Relaxed structures from a DFT study of interstitial H in amorphous In-Ga-Zn oxide (In:Ga:Zn = 2:3:1)

They can include metastable forms and reference structures, such as a clean host or a free molecule. Learned potentials proposed many of the starting structures, and made any amorphous part.

A periodic cell (Ga36HIn24O102Zn12, charge +1), relaxed in HSE06:
175
Lattice="12.9499 0 0 0 12.9499 0 0 0 12.9499" pbc="T T T"
O 11.77 9.638 0.027
O 7.844 6.332 0.123
In 11.646 3.156 0.151
O 0.25 6.937 0.15
Ga 0.317 12.824 0.367
O 0.296 1.8 0.492
Zn 10.002 10.349 0.475
O 6.297 8.799 0.609
O 4.991 0.754 0.705
Zn 9.506 5.553 0.761
O 6.717 11.381 0.984
O 1.479 11.583 1.228
In 6.489 5.153 1.269
O 3.081 5.521 1.429
O 10.077 2.028 1.464
O 9.479 11.954 1.525
O 2.64 2.439 1.563
Ga 8.318 2.497 1.585
In 12.218 8.35 1.609
In 2.987 0.174 1.654
O 5.447 3.366 1.704
O 12.598 4.207 1.694
O 12.091 12.596 1.818
In 1.066 5.72 1.86
O 10.353 6.815 1.906
O 1.895 8.433 1.875
Ga 7.782 12.458 1.952
In 3.899 7.711 2.112
Ga 6.579 9.831 2.143
O 8.236 4.263 2.198
O 10.201 9.519 2.271
O 7.401 1.174 2.491
Ga 10.876 0.807 2.574
In 0.755 2.508 2.589
O 5.601 6.483 2.571
Zn 5.474 1.317 2.665
In 3.685 3.935 2.767
O 4.903 9.552 2.848
Ga 9.473 8.025 3.042
O 7.685 8.452 3.016
O 12.945 6.929 3.096
O 4.351 12.521 3.057
In 0.537 11.648 3.15
O 1.603 0.599 3.281
O 12.827 9.595 3.265
Ga 9.613 11.046 3.269
O 7.64 11.19 3.393
Zn 11.387 5.918 3.463
O 12.009 1.941 3.552
O 1.647 4.227 3.601
Ga 1.588 8.749 3.766
Ga 4.071 10.882 3.83
Ga 6.68 7.154 3.888
O 10.197 12.711 3.971
O 4.409 2.165 4.069
Ga 8.485 4.274 4.089
O 3.077 7.651 4.086
O 2.259 10.589 4.184
O 9.251 2.507 4.394
O 8.075 6.099 4.463
O 10.563 7.562 4.521
O 4.404 4.77 4.64
O 10.255 4.891 4.611
Zn 2.875 1.117 4.677
O 10.007 10.188 4.826
In 11.185 3.024 5.061
O 7.051 3.483 5.094
In 11.817 9.23 5.144
O 12.561 11.572 5.202
Zn 6.9 11.685 5.191
Ga 5.236 3.279 5.305
O 5.79 7.683 5.376
O 5.003 11.12 5.396
Ga 1.424 4.375 5.459
In 3.97 6.548 5.597
Ga 11.022 12.594 5.636
Ga 8.084 2.011 5.714
Ga 9.477 6.581 5.724
O 0.83 8.767 5.655
O 7.002 0.564 5.842
O 2.212 2.808 5.94
O 12.579 4.309 5.999
O 2.282 0.148 6.224
O 1.961 6.003 6.155
O 11.272 1.347 6.305
O 8.66 8.193 6.342
In 1.359 11.266 6.314
Ga 9.393 9.996 6.548
O 7.567 10.424 6.604
Ga 6.857 8.47 6.673
Ga 1.092 7.461 6.916
O 10.101 11.789 7.033
O 5.214 2.775 7.094
Ga 4.414 10.783 7.076
Ga 1.79 1.617 7.238
O 11.121 9.375 7.249
O 8.814 2.464 7.381
O 9.778 5.968 7.417
O 2.748 10.261 7.416
Zn 6.024 0.784 7.485
O 12.348 6.955 7.524
O 4.458 6.013 7.604
Ga 12.26 5.088 7.68
O 5.467 9.338 7.683
H 3.929 1.911 7.993
In 10.775 1.89 8.232
Ga 5.04 4.314 8.2
O 6.987 7.32 8.208
O 5.221 12.074 8.179
Zn 6.742 10.778 8.349
O 0.511 11.585 8.282
O 0.388 1.71 8.382
O 2.08 7.804 8.425
O 3.242 1.432 8.505
In 11.478 11.121 8.491
O 0.874 4.802 8.614
Ga 8.724 6.912 8.598
O 11.342 3.842 8.74
Ga 7.781 2.753 8.904
Ga 11.551 7.988 8.915
O 7.123 1.023 9.105
O 3.502 3.979 9.122
In 2.579 5.864 9.098
In 5.103 7.771 9.071
O 6.584 4.132 9.187
O 11.298 0.231 9.342
O 9.698 8.418 9.282
In 2.088 9.791 9.41
O 12.58 9.378 9.645
Zn 0.33 3.341 9.746
O 8.049 10.975 9.661
In 0.846 0.161 9.773
Zn 4.357 12.731 9.95
O 9.172 2.894 10.087
O 8.651 5.887 10.145
O 4.008 9.2 10.11
Ga 3.283 2.557 10.213
O 2.556 11.896 10.152
O 4.58 6.153 10.287
O 11.668 6.589 10.257
Ga 7.509 12.649 10.348
In 10.39 4.761 10.448
Ga 9.206 9.775 10.442
O 10.691 10.916 10.632
O 1.514 2.056 10.732
O 4.721 1.607 10.795
In 6.682 5.672 10.758
O 6.523 7.897 11.009
O 1.875 6.128 11.082
O 5.932 12.108 11.09
Ga 10.78 12.862 11.082
O 8.902 0.204 11.391
O 12.453 4.271 11.402
Ga 0.076 6.055 11.425
Ga 12.481 10.156 11.389
O 1.394 9.742 11.569
O 12.663 12.212 11.607
O 10.924 1.622 11.824
Ga 9.116 2.105 11.763
O 3.259 3.466 12.034
In 4.878 9.078 11.969
Zn 2.437 11.368 12.122
In 3.607 5.601 12.188
O 8.904 9.285 12.175
O 5.662 4.743 12.326
O 9.912 4.181 12.466
Ga 7.598 8.056 12.523
O 2.286 0.386 12.63
In 5.325 2.569 12.587
Ga 1.989 2.226 12.651
O 7.607 2.423 12.802
Zn 1.799 8.304 12.838
O 4.136 10.831 12.83
Ga 5.434 12.107 12.843
O 3.696 7.646 12.903

A periodic cell (Ga36HIn24O102Zn12, charge +1), relaxed in r2SCAN:
175
Lattice="12.9499 0 0 0 12.9499 0 0 0 12.9499" pbc="T T T"
O 0.262 6.959 0.093
In 11.694 3.159 0.16
Ga 0.368 12.854 0.333
Zn 10.03 10.336 0.461
O 0.345 1.828 0.552
O 6.352 8.745 0.587
Zn 9.509 5.473 0.714
O 5.07 0.704 0.799
O 6.787 11.348 0.862
O 1.533 11.566 1.201
In 6.513 5.203 1.319
O 10.138 2.009 1.469
O 9.524 11.935 1.503
In 3.038 0.172 1.62
O 2.78 2.397 1.554
Ga 8.395 2.49 1.633
O 3.197 5.591 1.565
In 12.252 8.316 1.579
In 1.1 5.605 1.696
O 12.431 4.24 1.844
O 10.352 6.75 1.835
O 12.127 12.571 1.778
O 5.576 3.375 1.858
O 1.948 8.495 1.865
Ga 7.813 12.431 1.885
In 3.916 7.682 2.128
Ga 6.641 9.798 2.109
O 8.32 4.282 2.169
O 10.22 9.482 2.248
O 7.463 1.14 2.487
Ga 10.916 0.763 2.572
In 0.806 2.442 2.624
O 5.664 6.529 2.602
O 4.93 9.572 2.746
Zn 5.566 1.3 2.789
In 3.712 3.921 2.826
O 0.054 6.857 2.985
Ga 9.531 7.956 3.016
O 7.744 8.437 3.018
In 0.559 11.633 3.12
Zn 11.485 5.688 3.232
O 12.842 9.586 3.231
O 4.327 12.558 3.179
O 1.662 0.561 3.293
Ga 9.625 11.004 3.257
O 7.64 11.174 3.344
O 12.057 1.841 3.606
O 1.672 4.111 3.646
Ga 1.609 8.748 3.742
Ga 4.099 10.822 3.804
Ga 6.749 7.148 3.922
O 10.205 12.673 3.965
O 4.459 2.171 4.099
Ga 8.533 4.256 4.082
O 3.143 7.741 4.123
O 2.282 10.609 4.176
O 9.262 2.469 4.397
O 8.149 6.084 4.473
O 10.646 7.52 4.47
Zn 3.14 0.824 4.571
O 4.462 4.833 4.628
O 10.327 4.864 4.573
O 10.022 10.151 4.82
O 7.038 3.461 4.962
In 11.216 2.977 5.083
In 11.849 9.2 5.106
O 12.597 11.601 5.194
Zn 6.919 11.686 5.189
Ga 5.226 3.334 5.334
O 5.081 10.969 5.342
O 5.836 7.668 5.39
Ga 1.497 4.281 5.536
In 3.982 6.577 5.616
O 0.864 8.765 5.599
Ga 11.037 12.594 5.64
Ga 7.997 1.985 5.663
Ga 9.62 6.521 5.684
O 6.889 0.554 5.867
O 12.631 4.242 6.025
O 2.574 2.929 6.099
O 1.984 5.979 6.138
O 2.65 0.093 6.253
In 1.435 11.332 6.281
O 11.215 1.329 6.376
O 8.755 8.104 6.406
Ga 9.436 9.949 6.549
O 7.615 10.364 6.565
Ga 6.926 8.39 6.69
Ga 1.097 7.446 6.843
Ga 4.46 10.652 7.01
O 10.084 11.777 7.036
O 5.394 2.881 7.104
O 11.174 9.382 7.24
Ga 2.344 1.597 7.306
O 8.701 2.525 7.328
O 9.927 5.896 7.411
O 12.335 7.001 7.413
O 2.774 10.243 7.396
Zn 5.736 0.879 7.509
Ga 12.153 5.134 7.628
O 4.436 6.013 7.644
O 5.535 9.259 7.684
O 5.275 11.963 8.085
O 7.016 7.181 8.176
O 0.535 11.607 8.2
O 0.796 1.703 8.269
In 10.548 1.895 8.263
Ga 4.987 4.301 8.251
O 2.081 7.819 8.348
Zn 6.816 10.764 8.283
In 11.512 11.161 8.464
O 0.764 4.928 8.631
Ga 8.778 6.874 8.558
O 3.628 1.175 8.743
O 11.396 3.764 8.732
Ga 11.542 8.062 8.803
Ga 7.679 2.775 8.861
In 2.55 5.88 9.032
O 6.992 1.071 9.07
O 3.38 3.924 9.061
In 5.14 7.713 9.079
O 9.655 8.469 9.213
O 11.411 0.312 9.328
O 6.474 4.077 9.346
In 2.063 9.725 9.388
Zn 0.367 3.288 9.517
O 12.596 9.416 9.619
In 0.852 0.178 9.703
Zn 4.228 12.416 9.701
O 7.864 10.971 9.809
Ga 3.192 2.409 10.024
O 9.165 2.838 9.985
O 8.671 5.831 10.1
O 4.039 9.197 10.08
O 11.621 6.668 10.153
O 2.471 11.786 10.163
O 4.569 6.08 10.307
Ga 7.429 12.736 10.324
In 10.441 4.756 10.408
Ga 9.179 9.806 10.415
O 10.657 10.958 10.558
O 1.451 2.142 10.742
In 6.692 5.639 10.839
O 1.867 6.351 10.974
O 6.545 7.871 10.973
O 5.736 12.582 11.055
Ga 10.8 12.876 11.054
O 8.891 0.258 11.31
Ga 0.059 6.211 11.298
O 12.44 4.401 11.413
Ga 12.501 10.171 11.377
O 1.396 9.711 11.573
O 12.657 12.201 11.593
Ga 9.164 2.157 11.731
O 3.849 2.59 11.709
O 10.96 1.629 11.805
In 4.898 9.031 11.956
H 1.091 4.302 12.051
O 8.952 9.261 12.148
Zn 2.422 11.33 12.149
In 3.522 5.629 12.188
O 9.884 4.083 12.403
O 5.551 4.759 12.434
Ga 7.651 8.03 12.478
O 2.263 0.381 12.588
Ga 2.118 2.285 12.639
O 1.826 4.22 12.7
O 7.659 2.417 12.829
In 5.525 2.574 12.846
Zn 1.813 8.323 12.849
O 4.178 10.823 12.763
Ga 5.449 12.11 12.805
O 7.851 6.257 12.947
O 3.697 7.64 12.9
O 11.774 9.63 12.945

A periodic cell (Ga36HIn24O102Zn12, charge +1), relaxed in HSE06:
175
Lattice="12.9499 0 0 0 12.9499 0 0 0 12.9499" pbc="T T T"
O 7.827 6.255 0.006
In 11.712 3.154 0.139
O 0.266 6.954 0.098
Ga 0.366 12.85 0.34
O 0.353 1.823 0.539
Zn 10.031 10.297 0.462
O 6.359 8.765 0.569
Zn 9.484 5.464 0.709
O 5.056 0.701 0.8
O 6.767 11.358 0.89
O 1.528 11.573 1.224
In 6.497 5.204 1.318
O 10.132 2.004 1.465
O 9.519 11.902 1.499
In 3.02 0.176 1.634
O 2.775 2.392 1.552
Ga 8.392 2.483 1.627
O 3.17 5.596 1.576
In 12.27 8.334 1.592
In 1.088 5.618 1.701
O 5.556 3.394 1.845
O 12.462 4.23 1.805
O 10.324 6.736 1.839
O 12.134 12.584 1.792
O 1.937 8.486 1.88
Ga 7.824 12.418 1.897
In 3.899 7.678 2.146
Ga 6.627 9.799 2.105
O 8.298 4.269 2.167
O 10.236 9.466 2.256
O 7.451 1.133 2.461
Ga 10.928 0.781 2.578
In 0.8 2.452 2.599
O 5.662 6.542 2.588
O 4.921 9.575 2.748
Zn 5.551 1.263 2.787
In 3.701 3.918 2.817
O 0.026 6.856 2.968
Ga 9.52 7.948 3.01
O 7.738 8.443 3.006
In 0.56 11.643 3.133
Zn 11.455 5.709 3.234
O 12.85 9.595 3.246
O 4.305 12.559 3.174
O 1.648 0.58 3.292
Ga 9.641 11.004 3.25
O 7.656 11.175 3.355
O 12.055 1.881 3.59
O 1.673 4.1 3.637
Ga 1.621 8.77 3.76
Ga 4.096 10.831 3.808
Ga 6.746 7.157 3.913
O 10.225 12.676 3.956
O 4.468 2.18 4.09
Ga 8.539 4.26 4.076
O 3.142 7.741 4.135
O 2.283 10.609 4.189
O 9.26 2.474 4.404
O 8.149 6.09 4.444
O 10.628 7.52 4.472
Zn 3.093 0.893 4.588
O 4.449 4.826 4.622
O 10.323 4.858 4.575
O 10.065 10.18 4.82
O 7.056 3.481 4.984
In 11.213 2.982 5.079
In 11.846 9.173 5.102
O 12.623 11.628 5.196
Zn 6.92 11.695 5.198
Ga 5.245 3.34 5.314
O 5.077 10.975 5.344
O 5.834 7.651 5.389
Ga 1.504 4.269 5.519
In 3.982 6.564 5.612
O 0.845 8.726 5.595
Ga 11.048 12.592 5.635
Ga 8.008 2 5.678
Ga 9.58 6.545 5.69
O 6.901 0.571 5.869
O 12.643 4.225 6.022
O 2.538 2.886 6.074
O 1.987 5.964 6.133
O 2.638 0.1 6.258
O 8.721 8.146 6.334
In 1.429 11.36 6.303
O 11.207 1.336 6.364
Ga 9.437 9.954 6.529
O 7.621 10.389 6.578
Ga 6.915 8.412 6.677
Ga 1.095 7.424 6.847
Ga 4.45 10.662 7.01
O 10.112 11.767 7.032
O 5.378 2.894 7.086
O 11.164 9.361 7.238
Ga 2.33 1.592 7.322
O 8.712 2.51 7.348
O 9.852 5.935 7.409
O 12.34 6.962 7.441
O 2.763 10.258 7.402
Zn 5.754 0.888 7.508
Ga 12.231 5.098 7.636
O 4.44 6.018 7.643
O 5.524 9.269 7.677
O 5.269 11.969 8.083
Ga 4.996 4.305 8.241
O 7.017 7.228 8.177
O 0.513 11.615 8.205
O 0.794 1.696 8.295
In 10.569 1.902 8.252
Zn 6.808 10.771 8.287
O 2.073 7.809 8.351
In 11.509 11.142 8.464
O 0.817 4.894 8.642
Ga 8.755 6.871 8.591
O 3.62 1.183 8.742
O 11.396 3.78 8.726
Ga 11.532 8.045 8.81
Ga 7.694 2.781 8.876
O 6.989 1.087 9.087
O 3.413 3.936 9.089
In 2.571 5.886 9.053
In 5.15 7.716 9.073
O 9.652 8.461 9.223
O 11.4 0.319 9.321
O 6.49 4.097 9.326
In 2.083 9.71 9.393
Zn 0.367 3.282 9.564
O 12.583 9.406 9.621
In 0.855 0.165 9.705
Zn 4.232 12.432 9.703
O 7.867 10.978 9.809
Ga 3.207 2.412 10.027
O 9.177 2.853 9.993
O 8.656 5.827 10.124
O 4.042 9.171 10.084
O 2.47 11.779 10.149
O 11.621 6.653 10.169
O 4.565 6.1 10.311
Ga 7.431 12.741 10.329
In 10.439 4.762 10.402
Ga 9.18 9.812 10.41
O 10.657 10.963 10.548
O 1.477 2.12 10.747
In 6.673 5.632 10.845
O 1.867 6.354 10.981
O 6.534 7.855 10.979
Ga 10.8 12.882 11.04
O 5.747 12.572 11.064
O 8.896 0.27 11.3
Ga 0.062 6.199 11.31
O 12.461 4.385 11.397
Ga 12.505 10.168 11.374
O 1.399 9.709 11.565
O 12.656 12.196 11.594
Ga 9.173 2.163 11.731
O 3.882 2.515 11.705
O 10.961 1.624 11.811
H 1.152 4.295 12.017
In 4.894 9.017 11.957
O 8.948 9.247 12.134
Zn 2.427 11.331 12.142
In 3.523 5.648 12.193
O 9.914 4.088 12.396
O 5.535 4.761 12.431
Ga 7.644 8.024 12.472
O 2.257 0.361 12.605
Ga 2.139 2.265 12.632
O 1.885 4.203 12.656
O 4.187 10.815 12.733
O 7.661 2.431 12.821
Ga 5.443 12.11 12.811
In 5.529 2.568 12.859
O 3.699 7.642 12.918
Zn 1.812 8.319 12.853
O 11.786 9.614 12.942

A periodic cell (Ga36HIn24O102Zn12, charge -1), relaxed in r2SCAN:
175
Lattice="12.9499 0 0 0 12.9499 0 0 0 12.9499" pbc="T T T"
O 11.718 9.608 0.017
In 11.658 3.163 0.157
O 0.24 6.897 0.156
Ga 0.336 12.836 0.333
O 7.979 6.478 0.355
O 0.307 1.812 0.505
Zn 9.976 10.37 0.464
O 5.035 0.807 0.701
O 6.29 8.784 0.667
Zn 9.628 5.619 0.803
O 6.692 11.416 0.956
O 1.484 11.525 1.164
In 6.58 5.23 1.345
O 3.078 5.561 1.44
O 10.167 2.053 1.503
O 2.674 2.446 1.538
O 9.465 11.984 1.504
In 3.045 0.116 1.585
In 12.203 8.324 1.595
Ga 8.413 2.509 1.672
O 5.508 3.395 1.678
O 12.587 4.199 1.743
O 12.101 12.555 1.785
In 1.059 5.7 1.892
O 1.862 8.416 1.875
Ga 7.76 12.493 1.922
O 10.462 6.849 1.993
In 3.906 7.715 2.102
Ga 6.591 9.85 2.155
O 8.304 4.283 2.259
O 10.149 9.539 2.264
Zn 5.545 1.478 2.539
Ga 10.924 0.779 2.567
O 7.458 1.188 2.576
In 0.805 2.47 2.598
O 5.592 6.5 2.644
In 3.708 3.95 2.725
O 4.901 9.556 2.843
Ga 9.476 8.044 3.085
O 7.689 8.473 3.093
In 0.556 11.594 3.099
O 1.635 0.536 3.214
O 0.069 6.936 3.197
O 12.779 9.565 3.249
O 4.279 12.522 3.157
Ga 9.577 11.055 3.255
O 7.603 11.202 3.37
O 12.067 1.882 3.569
O 1.666 4.206 3.611
Zn 11.444 5.958 3.605
Ga 1.511 8.636 3.77
Ga 4.03 10.823 3.843
Ga 6.673 7.177 3.948
O 4.418 2.144 3.965
O 10.182 12.708 3.951
Ga 8.496 4.28 4.147
O 3.078 7.647 4.077
O 2.221 10.541 4.184
O 9.274 2.492 4.367
Zn 3.102 0.816 4.532
O 8.058 6.099 4.533
O 4.462 4.756 4.585
O 10.556 7.569 4.583
O 10.262 4.904 4.68
O 9.961 10.189 4.819
In 11.207 3.012 5.033
O 7.071 3.438 5.108
Ga 5.238 3.221 5.225
In 11.799 9.268 5.171
O 12.547 11.523 5.166
Zn 6.85 11.69 5.172
O 5.745 7.713 5.412
O 4.97 11.064 5.409
Ga 1.44 4.349 5.478
In 3.953 6.51 5.581
Ga 11.028 12.564 5.604
Ga 8.116 1.941 5.695
O 0.805 8.75 5.657
O 6.98 0.537 5.85
Ga 9.447 6.604 5.799
O 2.37 2.92 6.037
O 12.588 4.287 6.016
O 2.352 0.168 6.148
O 1.915 6.023 6.097
O 11.377 1.3 6.219
O 8.622 8.225 6.337
In 1.377 11.295 6.279
Ga 9.345 10.021 6.552
O 7.517 10.443 6.583
Ga 6.821 8.477 6.709
O 5.13 2.606 6.947
Ga 1.073 7.446 6.923
O 10.082 11.799 7.004
Ga 4.379 10.726 7.095
Ga 1.965 1.653 7.245
O 8.97 2.376 7.318
O 11.072 9.376 7.278
O 2.705 10.22 7.418
Zn 5.845 0.822 7.454
O 4.386 5.84 7.526
O 9.732 5.986 7.496
O 12.307 6.953 7.497
Ga 12.283 5.09 7.697
O 5.46 9.335 7.763
Ga 4.991 4.132 8.004
In 11.024 1.882 8.154
O 6.961 7.287 8.195
O 0.476 11.67 8.179
O 5.177 12.058 8.153
O 0.369 1.815 8.286
Zn 6.722 10.826 8.334
O 2.06 7.748 8.43
In 11.464 11.153 8.496
O 0.905 4.835 8.627
O 2.938 1.09 8.737
O 6.71 4.134 8.68
Ga 8.656 6.877 8.701
Ga 7.868 2.685 8.778
O 11.332 3.879 8.756
Ga 11.507 8.004 8.888
O 7.092 1.012 9.028
O 3.567 3.843 9.114
In 2.696 5.802 9.056
O 11.291 0.223 9.332
In 5.253 7.826 9.284
O 9.656 8.386 9.324
In 2.04 9.687 9.432
O 8.118 11.01 9.55
In 1.042 0.214 9.622
O 12.582 9.396 9.608
Zn 0.36 3.371 9.754
Zn 4.256 12.64 9.884
Ga 3.267 2.382 10.134
O 9.08 2.971 10.128
O 4.66 6.071 10.241
O 11.658 6.607 10.248
O 3.94 9.158 10.187
O 2.502 11.711 10.204
O 8.53 5.874 10.259
Ga 7.508 12.651 10.271
Ga 9.156 9.78 10.45
In 10.357 4.774 10.47
In 6.603 5.112 10.615
O 10.673 10.9 10.625
O 1.449 2.102 10.78
O 4.587 1.379 10.883
H 6.42 3.253 10.979
O 1.908 6.147 11.048
O 6.53 8.237 10.987
O 5.963 11.996 11.021
Ga 10.809 12.871 11.079
O 8.893 0.193 11.343
O 12.459 4.288 11.399
Ga 0.1 6.062 11.389
Ga 12.442 10.168 11.391
O 1.325 9.671 11.603
O 12.623 12.191 11.627
Ga 9.073 2.075 11.749
O 10.896 1.649 11.811
O 3.335 3.475 12.01
In 4.892 9.217 12.034
In 3.621 5.651 12.201
O 8.872 9.322 12.19
Zn 2.374 11.298 12.151
In 5.384 2.647 12.485
O 9.938 4.25 12.51
O 5.629 5.051 12.494
Ga 7.568 8.046 12.504
O 2.263 0.388 12.607
Ga 2.029 2.251 12.637
Zn 1.784 8.279 12.849
Ga 5.462 12.196 12.76
O 7.688 2.347 12.927
O 3.691 7.719 12.9
O 4.117 10.958 12.901

A periodic cell (Ga36HIn24O102Zn12, charge -1), relaxed in HSE06:
175
Lattice="12.9499 0 0 0 12.9499 0 0 0 12.9499" pbc="T T T"
O 11.723 9.582 0.016
In 11.662 3.159 0.142
O 0.256 6.894 0.156
Ga 0.321 12.831 0.349
O 7.96 6.486 0.353
O 0.306 1.8 0.493
Zn 9.98 10.351 0.472
O 5.016 0.809 0.698
O 6.3 8.811 0.67
Zn 9.618 5.654 0.785
O 6.67 11.431 0.99
O 1.476 11.536 1.177
In 6.567 5.231 1.333
O 3.065 5.554 1.442
O 10.174 2.054 1.507
O 2.663 2.436 1.537
O 9.457 11.971 1.508
In 3.026 0.125 1.592
O 5.483 3.408 1.649
In 12.21 8.322 1.602
Ga 8.423 2.513 1.656
O 12.619 4.18 1.702
O 12.103 12.563 1.812
In 1.053 5.689 1.88
O 1.877 8.428 1.889
Ga 7.765 12.49 1.937
O 10.456 6.873 1.99
In 3.898 7.706 2.119
Ga 6.584 9.855 2.17
O 8.275 4.275 2.257
O 10.156 9.547 2.275
Zn 5.551 1.508 2.51
Ga 10.934 0.798 2.583
O 7.458 1.195 2.552
In 0.799 2.47 2.584
O 5.602 6.512 2.63
In 3.691 3.942 2.715
O 4.895 9.553 2.849
Ga 9.477 8.061 3.092
O 7.689 8.477 3.099
In 0.558 11.589 3.105
O 1.617 0.541 3.209
O 0.064 6.929 3.165
O 4.241 12.509 3.156
O 12.783 9.562 3.253
Ga 9.585 11.064 3.257
O 7.611 11.205 3.381
O 12.065 1.916 3.568
O 1.656 4.195 3.604
Zn 11.427 5.983 3.602
Ga 1.516 8.641 3.779
Ga 4.02 10.815 3.849
Ga 6.677 7.175 3.944
O 4.423 2.144 3.951
O 10.195 12.712 3.953
Ga 8.494 4.277 4.139
O 3.082 7.646 4.087
O 2.213 10.538 4.2
O 9.273 2.5 4.386
Zn 3.101 0.808 4.512
O 8.058 6.095 4.527
O 4.459 4.751 4.558
O 10.55 7.578 4.588
O 10.263 4.901 4.662
O 9.977 10.195 4.819
In 11.201 3.02 5.036
O 7.071 3.439 5.105
Ga 5.238 3.223 5.209
In 11.804 9.275 5.174
O 12.557 11.525 5.171
Zn 6.846 11.692 5.184
O 5.75 7.687 5.415
O 4.959 11.061 5.414
Ga 1.432 4.352 5.467
In 3.951 6.488 5.57
Ga 11.035 12.565 5.607
Ga 8.116 1.954 5.709
O 0.789 8.722 5.651
Ga 9.433 6.61 5.793
O 6.995 0.541 5.859
O 2.37 2.942 6.042
O 12.585 4.282 6.021
O 2.339 0.184 6.137
O 1.908 6.023 6.083
O 11.366 1.307 6.215
O 8.611 8.228 6.326
In 1.375 11.322 6.291
Ga 9.351 10.015 6.543
O 7.523 10.436 6.584
Ga 6.813 8.472 6.707
O 5.131 2.61 6.93
Ga 1.071 7.435 6.925
O 10.094 11.791 7
Ga 4.375 10.722 7.101
Ga 1.965 1.67 7.229
O 8.971 2.371 7.332
O 11.072 9.379 7.279
O 2.692 10.247 7.434
Zn 5.856 0.825 7.455
O 4.369 5.808 7.501
O 9.707 5.988 7.482
O 12.315 6.94 7.527
Ga 12.306 5.076 7.707
O 5.455 9.332 7.762
Ga 4.987 4.12 7.998
In 11.039 1.881 8.146
O 6.965 7.31 8.21
O 0.453 11.696 8.166
O 5.179 12.055 8.152
O 0.374 1.814 8.278
Zn 6.727 10.828 8.322
O 2.066 7.743 8.426
In 11.462 11.153 8.495
O 0.925 4.826 8.63
O 2.939 1.104 8.717
O 6.697 4.111 8.693
Ga 8.656 6.871 8.701
Ga 7.874 2.68 8.789
O 11.335 3.875 8.759
Ga 11.52 7.996 8.91
O 7.101 1.007 9.036
O 3.585 3.85 9.136
In 2.712 5.801 9.053
O 11.278 0.229 9.324
In 5.276 7.849 9.31
O 9.668 8.37 9.334
In 2.056 9.668 9.444
In 1.079 0.218 9.581
O 12.597 9.391 9.614
O 8.101 10.994 9.568
Zn 0.367 3.366 9.76
Zn 4.271 12.636 9.894
Ga 3.266 2.38 10.125
O 9.073 2.982 10.143
O 8.519 5.854 10.245
O 4.675 6.086 10.226
O 3.942 9.152 10.203
O 2.497 11.71 10.187
O 11.665 6.595 10.266
Ga 7.515 12.644 10.276
Ga 9.168 9.775 10.444
In 10.358 4.773 10.472
In 6.592 5.098 10.607
O 10.681 10.892 10.598
O 1.462 2.081 10.769
O 4.574 1.383 10.882
H 6.414 3.244 10.999
O 1.922 6.131 11.044
O 6.519 8.263 11.008
O 5.972 12.024 11.042
Ga 10.822 12.875 11.071
O 8.908 0.184 11.332
O 12.477 4.279 11.395
Ga 0.115 6.048 11.395
Ga 12.447 10.166 11.396
O 1.331 9.675 11.607
Ga 9.072 2.057 11.739
O 12.592 12.173 11.661
O 10.891 1.65 11.812
O 3.326 3.472 12.021
In 4.881 9.204 12.056
Zn 2.371 11.312 12.143
In 3.622 5.648 12.2
O 8.88 9.315 12.181
In 5.359 2.646 12.479
O 9.978 4.285 12.51
O 5.623 5.066 12.482
Ga 7.564 8.062 12.512
O 2.259 0.377 12.617
Ga 2.028 2.235 12.63
Ga 5.458 12.194 12.776
O 7.702 2.351 12.917
O 3.695 7.707 12.918
Zn 1.788 8.283 12.864
O 4.118 10.953 12.878
